Relaxed crystal structures

Mg36TcIr17 (P4/mmm), relaxed in r2SCAN:
{"group": "P4/mmm", "cell": {"a": 9.628, "c": 9.699}, "sites": [["Mg", "2g", 0, 0, 0.3539], ["Mg", "2h", 0.5, 0.5, 0.1462], ["Mg", "8r", 0.1717, 0.1717, 0.1526], ["Mg", "8r", 0.3347, 0.3347, 0.3544], ["Mg", "8s", 0.3336, 0, 0.3545], ["Mg", "8t", 0.1643, 0.5, 0.1448], ["Tc", "1a", 0, 0, 0], ["Ir", "1d", 0.5, 0.5, 0.5], ["Ir", "4j", 0.3339, 0.3339, 0], ["Ir", "4k", 0.1674, 0.1674, 0.5], ["Ir", "4l", 0.3243, 0, 0], ["Ir", "4o", 0.1667, 0.5, 0.5]]}

Mg36TcIr17 (P4/mmm), no spin, relaxed in r2SCAN:
{"group": "P4/mmm", "cell": {"a": 9.683, "c": 9.522}, "sites": [["Mg", "2g", 0, 0, 0.351], ["Mg", "2h", 0.5, 0.5, 0.148], ["Mg", "8r", 0.1684, 0.1684, 0.1485], ["Mg", "8r", 0.334, 0.334, 0.3524], ["Mg", "8s", 0.3329, 0, 0.3524], ["Mg", "8t", 0.1656, 0.5, 0.1467], ["Tc", "1a", 0, 0, 0], ["Ir", "1d", 0.5, 0.5, 0.5], ["Ir", "4j", 0.3339, 0.3339, 0], ["Ir", "4k", 0.1672, 0.1672, 0.5], ["Ir", "4l", 0.3312, 0, 0], ["Ir", "4o", 0.1662, 0.5, 0.5]]}

Mg36TcIr17 (P4/mmm), relaxed in PBEsol:
{"group": "P4/mmm", "cell": {"a": 9.602, "c": 9.656}, "sites": [["Mg", "2g", 0, 0, 0.353], ["Mg", "2h", 0.5, 0.5, 0.1467], ["Mg", "8r", 0.1692, 0.1692, 0.1517], ["Mg", "8r", 0.3344, 0.3344, 0.3528], ["Mg", "8s", 0.3335, 0, 0.3536], ["Mg", "8t", 0.1645, 0.5, 0.1457], ["Tc", "1a", 0, 0, 0], ["Ir", "1d", 0.5, 0.5, 0.5], ["Ir", "4j", 0.3331, 0.3331, 0], ["Ir", "4k", 0.1677, 0.1677, 0.5], ["Ir", "4l", 0.3265, 0, 0], ["Ir", "4o", 0.1668, 0.5, 0.5]]}

Mg36Ir17Au (P4/mmm), relaxed in r2SCAN:
{"group": "P4/mmm", "cell": {"a": 9.635, "c": 9.69}, "sites": [["Mg", "2g", 0, 0, 0.3533], ["Mg", "2h", 0.5, 0.5, 0.1434], ["Mg", "8r", 0.1658, 0.1658, 0.1455], ["Mg", "8r", 0.329, 0.329, 0.3497], ["Mg", "8s", 0.3332, 0, 0.3532], ["Mg", "8t", 0.1665, 0.5, 0.1459], ["Ir", "1a", 0, 0, 0], ["Ir", "4j", 0.3327, 0.3327, 0], ["Ir", "4k", 0.1663, 0.1663, 0.5], ["Ir", "4l", 0.3334, 0, 0], ["Ir", "4o", 0.1679, 0.5, 0.5], ["Au", "1d", 0.5, 0.5, 0.5]]}

Mg36MnIr17 (P4/mmm), relaxed in r2SCAN:
{"group": "P4/mmm", "cell": {"a": 9.622, "c": 9.746}, "sites": [["Mg", "2g", 0, 0, 0.3564], ["Mg", "2h", 0.5, 0.5, 0.1456], ["Mg", "8r", 0.1725, 0.1725, 0.1525], ["Mg", "8r", 0.3349, 0.3349, 0.3549], ["Mg", "8s", 0.3336, 0, 0.3548], ["Mg", "8t", 0.1645, 0.5, 0.1445], ["Mn", "1a", 0, 0, 0], ["Ir", "1d", 0.5, 0.5, 0.5], ["Ir", "4j", 0.3337, 0.3337, 0], ["Ir", "4k", 0.1678, 0.1678, 0.5], ["Ir", "4l", 0.324, 0, 0], ["Ir", "4o", 0.1667, 0.5, 0.5]]}

Mg36CoIr17 (P4/mmm), relaxed in r2SCAN:
{"group": "P4/mmm", "cell": {"a": 9.642, "c": 9.607}, "sites": [["Mg", "2g", 0, 0, 0.3555], ["Mg", "2h", 0.5, 0.5, 0.146], ["Mg", "8r", 0.1664, 0.1664, 0.1475], ["Mg", "8r", 0.3337, 0.3337, 0.3529], ["Mg", "8s", 0.3332, 0, 0.3529], ["Mg", "8t", 0.1661, 0.5, 0.1467], ["Co", "1a", 0, 0, 0], ["Ir", "1d", 0.5, 0.5, 0.5], ["Ir", "4j", 0.3326, 0.3326, 0], ["Ir", "4k", 0.1674, 0.1674, 0.5], ["Ir", "4l", 0.331, 0, 0], ["Ir", "4o", 0.1667, 0.5, 0.5]]}

Mg36FeIr17 (P4/mmm), relaxed in r2SCAN:
{"group": "P4/mmm", "cell": {"a": 9.598, "c": 9.785}, "sites": [["Mg", "2g", 0, 0, 0.3568], ["Mg", "2h", 0.5, 0.5, 0.145], ["Mg", "8r", 0.1717, 0.1717, 0.1525], ["Mg", "8r", 0.3347, 0.3347, 0.355], ["Mg", "8s", 0.3337, 0, 0.3551], ["Mg", "8t", 0.1645, 0.5, 0.1443], ["Fe", "1a", 0, 0, 0], ["Ir", "1d", 0.5, 0.5, 0.5], ["Ir", "4j", 0.3333, 0.3333, 0], ["Ir", "4k", 0.1676, 0.1676, 0.5], ["Ir", "4l", 0.3231, 0, 0], ["Ir", "4o", 0.1668, 0.5, 0.5]]}

Mg36FeIr17 (P4/mmm), no spin, relaxed in r2SCAN:
{"group": "P4/mmm", "cell": {"a": 9.645, "c": 9.574}, "sites": [["Mg", "2g", 0, 0, 0.3537], ["Mg", "2h", 0.5, 0.5, 0.1462], ["Mg", "8r", 0.1649, 0.1649, 0.1468], ["Mg", "8r", 0.3335, 0.3335, 0.3522], ["Mg", "8s", 0.333, 0, 0.3525], ["Mg", "8t", 0.1658, 0.5, 0.1465], ["Fe", "1a", 0, 0, 0], ["Ir", "1d", 0.5, 0.5, 0.5], ["Ir", "4j", 0.3324, 0.3324, 0], ["Ir", "4k", 0.1673, 0.1673, 0.5], ["Ir", "4l", 0.3308, 0, 0], ["Ir", "4o", 0.1666, 0.5, 0.5]]}

Mg36Ir17Ag (P4/mmm), relaxed in r2SCAN:
{"group": "P4/mmm", "cell": {"a": 9.641, "c": 9.69}, "sites": [["Mg", "2g", 0, 0, 0.3532], ["Mg", "2h", 0.5, 0.5, 0.1429], ["Mg", "8r", 0.1654, 0.1654, 0.1455], ["Mg", "8r", 0.3281, 0.3281, 0.3492], ["Mg", "8s", 0.3337, 0, 0.3535], ["Mg", "8t", 0.1666, 0.5, 0.1461], ["Ir", "1a", 0, 0, 0], ["Ir", "4j", 0.3323, 0.3323, 0], ["Ir", "4k", 0.166, 0.166, 0.5], ["Ir", "4l", 0.3335, 0, 0], ["Ir", "4o", 0.1696, 0.5, 0.5], ["Ag", "1d", 0.5, 0.5, 0.5]]}

Mg36RuIr17 (P4/mmm), relaxed in r2SCAN:
{"group": "P4/mmm", "cell": {"a": 9.67, "c": 9.53}, "sites": [["Mg", "2g", 0, 0, 0.3521], ["Mg", "2h", 0.5, 0.5, 0.1473], ["Mg", "8r", 0.1664, 0.1664, 0.147], ["Mg", "8r", 0.3334, 0.3334, 0.3523], ["Mg", "8s", 0.3331, 0, 0.3522], ["Mg", "8t", 0.1664, 0.5, 0.1472], ["Ru", "1a", 0, 0, 0], ["Ir", "1d", 0.5, 0.5, 0.5], ["Ir", "4j", 0.3333, 0.3333, 0], ["Ir", "4k", 0.167, 0.167, 0.5], ["Ir", "4l", 0.3332, 0, 0], ["Ir", "4o", 0.1665, 0.5, 0.5]]}

Mg36MoIr17 (P4/mmm), relaxed in r2SCAN:
{"group": "P4/mmm", "cell": {"a": 9.659, "c": 9.652}, "sites": [["Mg", "2g", 0, 0, 0.3531], ["Mg", "2h", 0.5, 0.5, 0.1472], ["Mg", "8r", 0.1732, 0.1732, 0.1529], ["Mg", "8r", 0.3349, 0.3349, 0.3543], ["Mg", "8s", 0.3334, 0, 0.354], ["Mg", "8t", 0.1643, 0.5, 0.1451], ["Mo", "1a", 0, 0, 0], ["Ir", "1d", 0.5, 0.5, 0.5], ["Ir", "4j", 0.3348, 0.3348, 0], ["Ir", "4k", 0.1676, 0.1676, 0.5], ["Ir", "4l", 0.3249, 0, 0], ["Ir", "4o", 0.1665, 0.5, 0.5]]}

Mg36MoIr17 (P4/mmm), no spin, relaxed in r2SCAN:
{"group": "P4/mmm", "cell": {"a": 9.561, "c": 9.906}, "sites": [["Mg", "2g", 0, 0, 0.357], ["Mg", "2h", 0.5, 0.5, 0.143], ["Mg", "8r", 0.1728, 0.1728, 0.1589], ["Mg", "8r", 0.3358, 0.3358, 0.3555], ["Mg", "8s", 0.3344, 0, 0.3575], ["Mg", "8t", 0.1619, 0.5, 0.1418], ["Mo", "1a", 0, 0, 0], ["Ir", "1d", 0.5, 0.5, 0.5], ["Ir", "4j", 0.3315, 0.3315, 0], ["Ir", "4k", 0.1687, 0.1687, 0.5], ["Ir", "4l", 0.3134, 0, 0], ["Ir", "4o", 0.1672, 0.5, 0.5]]}
